Relaxed structures: P42/mnm V8N(100) on Fm-3m Au(100)

1 cell of V8N(100) on 3 of Au(100), with [001] along [011]; the film is strained by +0.6% and −1.6% in the plane and +0.6% along its normal. The learned potential PET-MAD placed the film on the substrate, for up to three pairs of terminations. DFT then relaxed up to 6 Å on each side of the interface, with the rest of the substrate held and the rest of the film rigid, and the same atoms of each slab alone.

The interface (18 Au, 3 N and 24 V atoms), relaxed in r2SCAN+rVV10:
45
Lattice="2.9074 0 0 0 8.722 0 0 0 38.4" pbc="T T F"
Au 1.456 1.448 7.216
Au 1.456 4.355 7.216
Au 1.456 7.262 7.216
Au 0.001 2.9 9.253
Au 0.001 5.807 9.253
Au 0.001 8.715 9.253
Au 1.46 1.457 11.321
Au 1.46 4.364 11.321
Au 1.46 7.271 11.321
Au 0.01 5.883 13.239
Au 0.011 2.778 13.418
Au 0.018 8.71 13.54
Au 1.47 4.484 15.162
Au 0.019 6.721 15.927
Au 1.474 0.278 16.081
Au 0.02 2.54 16.441
Au 0.029 4.847 18.035
Au 1.482 7.236 18.508
V 0.028 0.76 18.584
V 1.478 2.676 18.787
V 1.484 4.9 20.332
V 1.483 0.408 20.747
V 0.029 6.978 20.738
V 0.03 2.535 20.93
N 1.484 3.671 21.792
V 0.031 4.671 22.75
V 1.485 6.873 22.759
V 0.031 0.275 22.873
V 1.485 2.301 23.152
V 0.032 6.665 24.758
V 1.486 4.673 25.018
V 1.486 0.288 25.135
V 0.031 2.542 25.13
N 0.031 8.022 26.123
V 0.031 4.745 27.104
V 1.485 7.02 27.085
V 1.486 2.628 27.248
V 0.031 0.637 27.508
V 1.485 4.938 29.086
V 0.031 6.984 29.261
V 1.483 0.39 29.484
V 0.03 2.728 29.48
N 1.483 3.545 30.587
V 0.032 4.798 31.118
V 1.486 6.949 31.16

The strained slab of P42/mnm V8N(100) alone (3 N and 24 V atoms), relaxed in r2SCAN+rVV10:
27
Lattice="2.9074 0 0 0 8.722 0 0 0 25.6" pbc="T T F"
V 1.203 2.488 6.584
V 0.162 0.641 6.686
V 1.548 4.938 8.111
V 0.072 6.968 8.428
V 1.54 0.396 8.625
V 0.042 2.564 8.698
N 1.493 3.708 9.547
V 0.055 4.718 10.508
V 1.499 6.89 10.537
V 0.045 0.281 10.699
V 1.508 2.348 10.926
V 0.044 6.678 12.544
V 1.498 4.686 12.805
V 1.498 0.301 12.922
V 0.043 2.555 12.917
N 0.043 8.035 13.91
V 0.043 4.758 14.891
V 1.497 7.033 14.872
V 1.498 2.641 15.035
V 0.044 0.65 15.295
V 1.497 4.951 16.873
V 0.043 6.997 17.048
V 1.496 0.402 17.271
V 0.043 2.741 17.267
N 1.496 3.558 18.374
V 0.044 4.811 18.905
V 1.498 6.962 18.947

The interface (18 Au, 3 N and 24 V atoms), relaxed in r2SCAN+rVV10:
45
Lattice="2.9074 0 0 0 8.722 0 0 0 38.4" pbc="T T F"
Au 1.456 1.448 7.34
Au 1.456 4.355 7.34
Au 1.456 7.262 7.34
Au 0.001 2.9 9.377
Au 0.001 5.807 9.377
Au 0.001 8.715 9.377
Au 1.46 1.457 11.444
Au 1.46 4.364 11.444
Au 1.46 7.271 11.444
Au 0.011 0.018 13.496
Au 0.009 2.884 13.46
Au 0.007 5.823 13.489
Au 1.46 4.318 15.473
Au 1.464 7.279 15.538
Au 1.471 1.482 15.589
Au 0.024 0.031 17.625
Au 0.027 2.962 17.753
Au 1.487 5.697 17.818
V 1.481 7.753 19.611
V 1.483 3.714 19.936
V 0.03 5.773 19.992
V 0.028 1.516 20.061
N 1.482 0.43 20.892
V 0.028 8.151 21.941
V 1.483 5.907 22.008
V 0.029 3.784 22.084
V 1.482 1.771 22.295
V 0.029 6.146 23.964
V 1.483 8.154 24.188
V 0.03 1.532 24.303
V 1.483 3.799 24.322
N 0.029 4.785 25.317
V 1.483 5.772 26.307
V 0.029 8.024 26.312
V 1.484 1.417 26.433
V 0.029 3.412 26.654
V 1.482 7.835 28.322
V 0.029 5.769 28.524
V 1.482 3.632 28.616
V 0.024 1.418 28.702
N 1.476 0.48 29.792
V 0.024 7.983 30.401
V 0.029 3.729 30.642
V 1.482 5.824 30.554
V 1.478 1.907 31.05

The strained slab of P42/mnm V8N(100) alone (3 N and 24 V atoms), relaxed in r2SCAN+rVV10:
27
Lattice="2.9074 0 0 0 8.722 0 0 0 25.6" pbc="T T F"
V 1.486 7.739 7.032
V 1.486 3.755 7.485
V 0.032 5.829 7.482
V 0.032 1.593 7.653
N 1.486 0.386 8.331
V 0.032 8.134 9.398
V 1.486 5.922 9.494
V 0.032 3.806 9.58
V 1.486 1.737 9.784
V 0.032 6.139 11.449
V 1.486 8.15 11.666
V 0.033 1.522 11.779
V 1.486 3.792 11.813
N 0.032 4.779 12.805
V 1.486 5.765 13.795
V 0.032 8.018 13.8
V 1.487 1.41 13.921
V 0.032 3.405 14.142
V 1.484 7.828 15.81
V 0.032 5.763 16.012
V 1.485 3.626 16.104
V 0.027 1.411 16.189
N 1.479 0.473 17.28
V 0.027 7.976 17.889
V 1.485 5.817 18.041
V 0.032 3.722 18.13
V 1.481 1.9 18.538

The interface (18 Au, 3 N and 24 V atoms), relaxed in r2SCAN+rVV10:
45
Lattice="2.9074 0 0 0 8.722 0 0 0 38.4" pbc="T T F"
Au 1.456 1.448 6.869
Au 1.456 4.355 6.869
Au 1.456 7.262 6.869
Au 0.001 2.9 8.906
Au 0.001 5.807 8.906
Au 0.001 8.715 8.906
Au 1.46 1.457 10.974
Au 1.46 4.364 10.974
Au 1.46 7.271 10.974
Au 0.012 2.94 13.009
Au 0.015 5.814 13.039
Au 0.003 8.715 13.007
Au 1.446 1.545 15.006
Au 1.503 4.288 15.125
Au 1.46 7.286 15.063
Au 2.881 0.225 16.97
Au 0.06 5.76 17.035
Au 2.796 3.514 18.587
V 1.37 1.149 18.998
V 2.75 7.525 19.152
N 1.309 6.487 19.89
V 1.327 3.33 20.844
V 2.768 5.634 20.933
V 2.786 1.212 21.026
V 1.319 7.925 21.292
V 2.782 3.546 22.88
V 1.325 5.542 23.159
V 1.327 1.225 23.266
V 2.778 7.666 23.256
N 2.782 2.201 24.247
V 1.329 3.192 25.227
V 2.783 5.444 25.232
V 1.329 7.578 25.347
V 2.783 0.853 25.608
V 1.327 5.23 27.215
V 2.784 3.173 27.441
V 1.33 1.038 27.619
V 2.778 7.569 27.605
N 1.325 6.614 28.585
V 1.329 3.291 29.499
V 2.779 5.459 29.491
V 2.783 1.107 29.688
V 1.324 7.811 30.053
V 2.78 3.372 31.419
V 1.331 5.343 31.497

The strained slab of P42/mnm V8N(100) alone (3 N and 24 V atoms), relaxed in r2SCAN+rVV10:
27
Lattice="2.9074 0 0 0 8.722 0 0 0 25.6" pbc="T T F"
V 1.334 1.159 6.672
V 2.787 7.761 6.678
N 1.334 6.5 7.226
V 1.333 3.387 8.323
V 2.787 5.671 8.32
V 2.787 1.228 8.558
V 1.334 7.912 8.722
V 2.787 3.569 10.298
V 1.333 5.574 10.571
V 2.787 7.675 10.716
V 1.333 1.226 10.752
N 2.787 2.239 11.692
V 1.333 3.222 12.675
V 2.786 5.475 12.68
V 1.333 7.608 12.795
V 2.787 0.884 13.055
V 1.331 5.26 14.663
V 2.788 3.203 14.889
V 1.334 1.069 15.066
V 2.782 7.599 15.052
N 1.329 6.644 16.033
V 1.333 3.321 16.946
V 2.783 5.49 16.938
V 2.787 1.137 17.136
V 1.328 7.841 17.501
V 2.784 3.402 18.866
V 1.335 5.373 18.945
